Relaxed structures: amorphous Zr84Al9Ta7 oxide

A learned potential made each cell by melting and quenching, and DFT then relaxed it at 0 K.

A cell of the glass, with its volume free (Al3O68Ta3Zr28), relaxed in r2SCAN+rVV10:
102
Lattice="10.7047 0 0 0 10.7047 0 0 0 10.7047" pbc="T T T"
Al 2.967 1.696 0.006
O 1.324 9.393 0.137
O 3.62 0.105 0.407
O 6.026 0.803 0.627
Zr 10.243 2.362 0.574
Zr 3.24 4.86 0.586
Zr 5.482 7.284 0.7
O 1.406 1.569 0.791
O 3.996 2.9 0.754
Ta 8.958 5.775 0.834
O 0.281 6.031 0.803
Zr 7.938 10.629 0.764
Zr 1.598 7.717 1.035
Zr 6.245 2.883 1.448
O 8.645 7.53 1.446
O 9.744 0.551 1.722
O 3.528 6.727 1.677
O 7.784 4.425 1.808
O 5.243 8.937 1.819
Zr 1.13 10.521 1.919
O 0.036 8.792 2.177
Zr 4.436 0.017 2.36
O 2.454 4.339 2.426
O 2.595 9.102 2.401
O 10.481 3.238 2.488
O 5.165 4.333 2.501
O 6.295 6.784 2.515
O 7.881 2.115 2.633
O 7.208 10.319 2.685
O 9.582 5.557 2.873
O 5.197 1.787 2.995
O 2.689 0.984 3.15
O 1.186 6.798 3.145
Zr 9.801 7.565 3.334
Ta 8.775 3.685 3.438
Zr 3.673 3.043 3.458
Zr 6.4 8.566 3.654
Zr 8.862 0.415 3.81
Zr 0.988 4.801 3.783
Zr 2.989 7.578 3.784
O 0.203 0.123 3.944
Zr 5.975 5.49 4.103
O 8.506 8.97 4.066
O 4.601 9.664 4.093
O 1.9 3.024 4.585
O 7.45 4.268 4.691
O 4.758 7.138 4.66
O 9.035 2.174 4.814
O 7.361 6.965 4.844
O 4.48 4.272 5.034
O 10.093 4.43 4.991
O 2.24 8.909 5.108
Zr 1.476 1.052 5.17
O 2.293 5.86 5.178
O 10.193 7.567 5.394
O 6.38 9.356 5.778
O 5.899 1.518 5.974
O 8.672 10.465 5.966
O 3.276 0.774 6.073
Zr 4.086 9.56 6.092
Zr 8.274 8.231 6.192
Al 3.436 5.048 6.297
O 0.357 2.047 6.59
Zr 9.394 3.401 6.55
Zr 0.968 8.235 6.694
Ta 6.946 0.27 6.907
O 0.771 10.283 6.964
O 2.967 3.531 7.139
Zr 4.517 2.108 7.39
O 2.996 8.53 7.46
O 8.474 1.606 7.56
O 4.232 6.037 7.626
O 5.02 10.287 7.72
O 7.244 7.109 7.782
O 9.799 8.496 7.762
O 5.627 3.684 7.884
O 0.11 4.203 7.869
O 8.071 4.32 7.858
O 1.407 6.669 7.904
O 7.68 9.662 8.091
Zr 9.84 10.684 8.104
Zr 1.412 2.675 8.245
Zr 6.12 5.502 8.623
Al 3.225 7.219 8.64
O 6.176 1.253 8.673
O 3.162 1.621 8.956
Zr 7.486 2.799 9.062
O 0.012 1.524 9.255
Zr 0.524 5.542 9.388
Zr 8.267 8.092 9.381
O 9.549 6.591 9.675
O 4.378 8.249 9.743
Zr 5.098 10.197 9.805
O 1.776 3.88 10.014
O 9.238 9.869 10.002
O 2.32 6.507 10.103
O 4.76 5.659 10.241
O 6.439 3.809 10.345
O 7.187 6.395 10.374
O 9.59 4.123 10.453
O 6.743 9.084 10.501
O 8.336 1.763 10.622

A cell of the glass, with its volume free (Al4O67Ta2Zr28), relaxed in r2SCAN+rVV10:
101
Lattice="10.7907 0 0 0 10.7907 0 0 0 10.7907" pbc="T T T"
O 0.765 0.381 0.005
Al 5.763 4.985 0.011
O 2.381 8.823 0.163
O 7.958 10.06 0.207
O 4.918 3.339 0.457
O 9.851 5.092 0.558
O 9.008 7.606 0.597
O 4.952 8.403 0.609
O 9.809 2.465 0.769
Zr 3.086 4.346 0.841
O 1.24 3.696 0.856
O 7.392 4.638 0.852
O 2.278 6.267 0.987
O 3.328 0.347 1.137
Zr 8.471 0.897 1.32
Zr 1.515 10.055 1.472
Zr 4.933 1.648 1.726
O 5.27 5.616 1.746
O 6.868 1.783 1.938
O 6.993 7.689 1.965
Zr 10.455 3.819 2.172
O 0.397 8.322 2.175
O 10.214 10.671 2.21
Zr 9.129 8.663 2.289
Zr 4.902 7.649 2.536
Zr 7.418 5.671 2.615
O 3.724 3.429 2.717
Zr 1.831 7.019 2.893
O 3.077 8.741 2.873
O 7.854 10.181 2.926
O 1.004 2.49 3.067
O 5.023 0.307 3.302
O 9.28 2.121 3.413
O 0.802 5.215 3.384
O 3.598 6.203 3.44
O 1.672 0.002 3.521
O 9.015 4.697 3.456
Al 4.83 4.805 3.58
O 6.532 4.052 3.652
O 8.986 7.222 3.701
Ta 10.754 0.912 3.871
O 5.999 6.404 4.072
O 5.233 8.781 4.316
Zr 3.472 10.279 4.423
Zr 2.317 3.12 4.52
Zr 6.654 10.459 4.478
Zr 10.251 6.075 4.791
Zr 8.104 3.269 4.937
O 1.221 7.291 4.905
O 3.417 1.611 5.043
O 6.888 1.588 5.04
O 4.103 4.172 5.131
O 9.922 10.503 5.071
O 0.688 1.827 5.498
O 7.458 8.938 5.631
O 9.654 4.467 5.846
Ta 6.004 7.49 5.782
O 4.963 0.038 6.015
O 2.681 9.441 6.147
Zr 5.218 2.189 6.161
O 1.784 4.173 6.243
O 6.814 3.771 6.435
O 9.215 2.168 6.66
Al 3.522 4.937 6.742
O 5.129 5.941 6.734
O 7.57 6.727 6.694
O 10.28 6.97 6.66
Zr 1.45 7.839 6.898
Zr 10.324 0.427 6.976
O 5.132 8.518 6.969
Zr 0.045 3.364 7.129
Zr 8.874 8.414 7.13
O 0.057 9.291 7.426
Al 4.012 9.849 7.358
O 2.654 6.314 7.545
O 4.215 3.456 7.57
O 8.537 10.454 7.725
O 6.061 1.533 7.933
Zr 6.699 5.22 7.877
O 0.708 1.584 8.13
O 3.79 0.413 8.579
O 3.281 8.704 8.669
O 8.605 5.235 8.814
O 8.519 7.945 8.989
Zr 7.166 0.274 9.085
O 10.495 3.655 9.118
O 0.827 7.049 9.197
Zr 4.665 2.412 9.301
O 5.973 9.451 9.304
O 6.421 3.833 9.382
O 6.364 6.406 9.795
Zr 2.757 7.073 9.79
Zr 9.829 6.53 9.889
O 2.786 2.809 9.988
O 8.107 1.712 10.088
O 3.994 5.398 10.066
Zr 0.866 2.218 10.154
Zr 8.55 3.705 10.21
Zr 4.042 9.995 10.271
O 5.429 0.879 10.588
Zr 6.953 8.157 10.601

A cell of the glass, with its volume free (Al2O66Ta2Zr29), relaxed in r2SCAN+rVV10:
99
Lattice="10.7202 0 0 0 10.7202 0 0 0 10.7202" pbc="T T T"
O 8.136 8.773 0.028
Zr 2.437 10.566 0.125
O 1.57 1.756 0.265
Zr 6.773 10.591 0.366
O 4.32 1.127 0.586
Zr 4.54 5.213 1.044
O 0.262 10.032 1.057
O 8.925 6.215 1.421
O 5.853 6.801 1.43
O 0.212 4.55 1.633
O 5.822 3.676 1.749
O 3.152 3.809 1.92
O 5.925 9.324 1.899
Zr 1.251 2.811 2.004
O 3.131 6.527 1.966
Zr 7.677 7.839 2.034
Zr 4.121 8.274 1.993
O 2.78 9.847 2.036
O 6.555 1.127 2.135
O 8.177 10.02 2.124
Zr 4.645 2.084 2.493
Ta 10.045 10.138 2.678
O 10.526 1.469 2.788
O 2.62 1.59 3.058
Zr 9.853 5.441 3.144
O 9.688 8.275 3.057
O 8.678 3.614 3.426
Zr 6.629 4.494 3.388
O 0.849 6.517 3.377
O 4.8 5.375 3.487
O 7.755 6.282 3.551
Ta 6.686 10.521 3.621
O 4.797 0.317 3.715
Zr 2.722 5.327 3.685
O 1.114 3.88 3.928
O 0.781 9.768 3.893
Al 9.391 2.108 3.992
O 3.881 8.627 4.014
O 7.132 8.677 4.057
Zr 2.804 10.472 4.063
O 8.724 0.425 4.231
O 5.781 2.757 4.206
Zr 0.575 7.879 4.817
O 3.482 3.766 5.166
O 9.658 5.65 5.248
O 2.388 6.577 5.27
O 6.96 4.69 5.462
Zr 7.517 7.057 5.527
O 6.634 0.079 5.559
O 10.004 2.555 5.597
O 2.615 0.989 5.695
Zr 1.733 2.958 5.694
O 9.523 8.187 5.718
O 5.599 6.983 5.913
Zr 3.842 7.831 5.942
O 2.047 9.107 5.912
Zr 5.326 3.388 6.128
Zr 8.741 10.016 6.228
Zr 8.779 4.361 6.49
O 10.651 10.711 6.524
O 1.551 4.418 7.008
O 7.262 8.762 6.975
Al 10.083 1.58 7.188
O 4.966 1.762 7.324
O 4.409 9.424 7.285
O 8.254 0.998 7.409
O 8.008 6.084 7.41
Zr 1.941 10.599 7.364
O 1.203 1.886 7.478
O 4.625 4.716 7.528
O 7.09 3.45 7.607
Zr 6.03 10.719 7.556
O 3.138 7.226 7.825
O 9.733 3.306 7.973
O 9.271 9.361 8.276
Zr 2.674 5.298 8.45
Zr 6.31 4.967 8.773
Zr 8.093 7.809 8.804
O 3.243 0.508 8.97
O 10.201 1.165 8.993
Zr 4.535 8.044 9.117
O 2.888 3.339 9.175
O 6.239 6.954 9.174
Zr 0.862 2.879 9.301
O 6.067 9.566 9.325
O 1.204 9.846 9.285
Zr 8.349 2.367 9.353
O 6.423 1.345 9.476
Zr 4.455 2.117 9.475
O 9.637 6.829 9.472
O 0.947 4.939 9.606
O 7.951 4.408 9.907
Zr 9.952 10.123 9.942
O 3.886 6.15 10.008
O 5.257 3.928 10.112
O 9.953 3.086 10.561
Zr 9.799 5.185 10.595
O 8.53 0.739 10.699
O 3.722 8.872 10.706

A cell of the glass, with its volume free (Al3O68Ta3Zr28), relaxed in r2SCAN+rVV10:
102
Lattice="10.8633 0 0 0 10.8633 0 0 0 10.8633" pbc="T T T"
O 1.688 5.83 0.037
O 9.092 7.212 0.012
O 5.707 0.639 0.085
Zr 9.674 0.943 0.247
Zr 2.878 7.602 0.209
O 2.923 9.874 0.266
O 0.671 0.089 0.651
O 6.732 6.444 0.664
Zr 6.273 2.594 0.778
O 9.186 9.944 1.019
O 2.032 3.446 1.199
O 9.974 4.72 1.199
Al 0.861 4.808 1.213
Zr 7.785 8.299 1.247
O 4.578 8.175 1.261
Zr 4.543 10.221 1.325
O 4.916 3.947 1.416
O 8.189 1.697 1.545
O 10.595 2.257 1.546
O 3.514 5.833 1.747
O 7.454 4.223 1.763
O 3.488 1.058 1.949
Zr 0.16 9.262 1.918
O 1.815 7.896 2.029
O 6.653 9.742 2.237
Zr 1.622 1.73 2.322
Zr 5.58 5.71 2.308
O 5.963 1.681 2.648
Zr 9.193 3.367 2.65
O 9.592 7.938 2.66
O 1.059 5.309 2.932
O 6.986 7.233 3.001
O 1.263 10.517 3.091
Zr 7.63 0.46 3.243
Ta 2.461 6.522 3.219
O 4.103 9.899 3.425
O 9.475 10.809 3.738
O 4.409 6.943 3.784
Zr 4.522 1.207 3.956
O 2.721 2.324 4.022
O 0.15 2.706 4.011
Zr 5.822 8.746 4.025
O 8.751 4.828 4.11
O 5.815 4.835 4.167
O 8.222 2.281 4.298
Zr 8.821 6.931 4.286
O 1.715 7.821 4.474
O 6.249 10.707 4.582
Zr 2.206 9.878 4.855
O 2.723 5.326 4.951
O 7.714 8.537 5.057
Zr 10.125 1.134 5.269
Zr 1.569 3.496 5.323
Zr 7.168 3.815 5.32
O 5.437 2.26 5.493
O 0.825 0.038 5.717
O 3.694 0.188 5.658
Zr 4.655 5.871 5.706
O 10.225 7.01 5.693
O 5.296 7.924 5.898
O 7.726 6.089 6.064
Zr 1.439 6.817 6.306
O 0.513 4.943 6.401
O 2.252 8.819 6.619
O 0.357 2.496 6.713
O 9.117 0.764 6.827
O 2.877 2.746 6.84
O 5.649 4.5 6.823
Zr 7.258 7.942 6.972
Zr 4.439 1.346 7.118
O 8.257 3.79 7.099
O 3.364 6.498 7.119
Zr 9.513 5.47 7.212
Zr 3.935 8.485 7.655
O 7.701 9.687 7.841
O 8.949 7.407 8.021
O 4.888 10.291 7.995
O 6.157 1.651 8.188
O 0.727 6.905 8.189
Al 9.188 10.609 8.178
Ta 1.472 2.241 8.266
O 5.723 7.653 8.317
O 2.623 0.721 8.522
Zr 6.578 3.695 8.531
O 10.446 9.487 8.792
O 9.806 5.382 9.245
O 7.013 5.599 9.216
O 2.729 8.518 9.196
Zr 6.474 10.615 9.249
O 0.173 1.214 9.309
O 2.096 3.567 9.351
Ta 10.331 7.526 9.398
O 8.393 0.505 9.588
Zr 1.46 10.224 9.726
O 5.03 3.394 9.858
Al 5.977 6.959 9.929
O 7.762 3.247 10.201
O 4.308 6.265 10.171
O 6.651 8.792 10.419
Zr 3.454 4.428 10.777
Zr 8.358 5.171 10.82
O 0.647 8.427 10.769

A cell of the glass, with its volume free (Al4O67Ta2Zr28), relaxed in r2SCAN+rVV10:
101
Lattice="10.6806 0 0 0 10.6806 0 0 0 10.6806" pbc="T T T"
Zr 3.869 3.633 0.082
O 7.848 3.261 0.157
Zr 7.092 5.083 0.239
O 7.07 0.04 0.381
O 0.975 7.233 0.506
Zr 5.026 10.515 0.747
O 8.653 6.422 0.811
O 0.939 9.929 0.906
Zr 7.725 8.342 1.169
O 5.577 3.842 1.324
O 0.101 4.727 1.259
O 6.109 6.428 1.421
O 10.074 1.594 1.614
Zr 7.873 1.719 1.58
O 3.764 7.106 1.811
Zr 0.998 2.969 1.91
O 3.063 3.239 1.932
Zr 2.185 8.354 1.854
O 5.849 9.063 2.033
O 3.407 10.229 2.049
O 9.817 8.51 2.059
Zr 10.179 6.535 2.25
O 5.897 1.245 2.408
O 8.307 10.482 2.546
Zr 10.394 10.533 2.747
Zr 4.828 3.216 3.041
O 1.382 6.797 3.076
O 7.536 7.695 3.122
O 1.381 1.365 3.213
O 8.138 2.76 3.265
Zr 5.381 6.891 3.274
O 1.47 9.458 3.518
O 4.236 5.051 3.645
Ta 2.882 0.146 3.778
O 1.098 4.048 3.779
Zr 6.745 9.854 3.82
O 9.277 5.778 3.924
O 3.617 1.979 4.258
O 4.667 10.43 4.439
O 3.764 7.45 4.482
O 6.586 5.668 4.574
Zr 2.521 5.814 4.618
O 9.796 0.72 4.683
Al 10.408 4.746 4.741
O 5.858 2.999 4.914
O 6.009 8.241 4.896
O 8.451 9.115 4.963
O 6.917 0.704 5.215
Al 5.183 1.323 5.222
Zr 8.287 2.306 5.217
Zr 7.935 7.132 5.173
O 2.03 0.44 5.515
Zr 1.526 2.523 5.455
O 0.645 5.965 5.528
O 10.168 3.254 5.584
Al 6.158 4.501 5.82
O 2.601 4.052 6.053
Zr 9.367 10.216 6.327
Zr 4.686 7.623 6.433
O 0.388 9.09 6.45
O 7.609 3.809 6.606
O 2.735 6.706 6.558
O 4.907 5.345 6.673
O 9.265 6.952 6.734
O 4.478 1.333 6.791
O 6.738 7.173 7.009
O 3.704 9.274 7.057
O 8.72 1.352 7.181
Zr 0.644 7.1 7.181
Zr 1.81 10.359 7.34
O 1.195 1.815 7.409
O 8.087 9.369 7.715
Zr 3.358 5.149 7.951
O 1.333 5.352 8.14
Zr 8.074 7.308 8.513
Ta 4.59 1.389 8.62
Zr 8.21 3.209 8.58
O 4.21 7.258 8.593
O 1.767 8.511 8.647
O 6.495 1.908 8.696
O 3.743 3.177 8.681
O 0.16 10.525 8.707
O 3.001 0.212 8.936
Al 3.598 9.013 8.869
O 10.145 3.711 9.013
O 7.827 5.237 9
Zr 7.61 0.074 9.085
O 10.237 6.999 9.059
Zr 0.322 1.877 9.248
O 5.419 10.274 9.161
O 9.012 1.431 9.697
O 5.222 5.066 9.867
Zr 0.663 5.409 10.035
O 6.616 7.651 10.049
Zr 0.184 8.908 10.049
O 8.821 9.023 10.101
O 2.775 5.381 10.221
O 1.55 2.837 10.569
Zr 4.65 6.928 10.631
O 3.772 8.861 10.639
O 4.461 1.655 10.663

A cell of the glass, with its volume free (Al2O66Ta2Zr29), relaxed in r2SCAN+rVV10:
99
Lattice="10.7067 0 0 0 10.7067 0 0 0 10.7067" pbc="T T T"
Zr 8.359 10.691 0.005
O 10.221 5.69 0.285
O 4.154 10.204 0.373
O 7.98 2.019 0.532
O 5.36 2.633 0.466
O 0.433 8.159 0.486
O 7.723 6.165 0.84
O 5.899 8.124 0.821
O 10.131 0.289 0.861
Zr 9.045 3.983 0.927
O 8.453 8.781 1.005
Zr 5.804 4.774 1.101
O 0.81 3.637 1.338
O 6.677 0.102 1.448
O 3.108 7.651 1.355
O 1.741 10.165 1.439
Zr 4.434 1.069 1.737
Zr 9.531 7.114 1.703
O 3.858 4.791 1.789
O 2.768 2.033 1.942
Al 1.603 8.49 1.974
Zr 0.704 1.125 2.27
O 7.338 3.918 2.334
O 9.546 2.46 2.463
Zr 6.955 8.995 2.541
Zr 7.541 1.713 2.623
Zr 2.324 3.926 2.771
O 9.474 5.168 2.837
O 5.818 5.987 2.813
Zr 3.998 6.835 3.024
O 0.224 7.841 2.972
O 5.627 2.114 3.122
O 8.153 7.496 3.297
O 5.16 8.705 3.399
O 2.333 5.824 3.619
O 2.459 8.581 3.59
O 0.214 10.623 3.74
O 3.925 0.532 3.766
Zr 7.582 5.628 3.795
O 7.629 10.485 3.797
O 0.995 2.531 3.876
Zr 9.82 3.398 4.385
O 3.273 3.435 4.549
O 8.153 2.117 4.586
Zr 0.519 8.915 4.743
Zr 3.771 9.566 4.735
Zr 4.802 2.174 5.071
O 4.086 7.108 5.09
Al 7.758 0.579 5.374
O 0.797 4.574 5.401
O 8.56 4.671 5.391
O 6.62 6.26 5.503
O 5.874 3.703 5.62
Zr 2.469 5.808 5.719
O 9.684 8.625 5.903
O 2.011 9.806 5.876
O 6.095 0.714 6.049
Zr 1.654 2.819 5.998
O 10.299 2.298 6.09
O 1.393 7.356 6.266
O 3.343 1.62 6.52
Zr 5.578 7.456 6.704
O 4.438 9.294 6.706
O 7.078 8.81 6.822
O 8.622 0.269 6.876
Zr 7.069 4.597 6.867
O 2.907 4.295 7.02
O 3.682 6.724 7.522
Zr 2.502 8.581 7.54
Zr 9.191 9.035 7.737
O 8.008 3.123 7.885
Zr 6.211 10.342 7.904
Zr 9.624 1.891 7.978
O 1.12 2.417 8.018
O 6.575 6.256 8.094
O 5.504 3.799 8.381
O 0.475 8.649 8.419
Zr 3.069 1.521 8.572
O 2.423 10.354 8.637
O 5.048 1.145 8.847
Zr 3.819 5.036 8.772
O 5.262 8.545 8.939
O 7.474 1.004 9.041
O 9.093 7.214 8.973
O 9.927 0.034 9.063
O 1.692 5.35 9.294
O 7.607 9.298 9.27
Ta 6.5 2.596 9.563
O 3.203 3.3 9.638
Zr 0.418 6.901 9.6
O 2.563 7.987 9.605
O 9.906 3.115 9.771
Zr 7.129 7.248 9.88
Zr 1.156 3.451 10.074
Zr 0.967 10.176 10.164
O 1.599 1.391 10.298
O 7.265 4.201 10.304
O 5.009 6.053 10.272
Ta 4.239 8.42 10.59
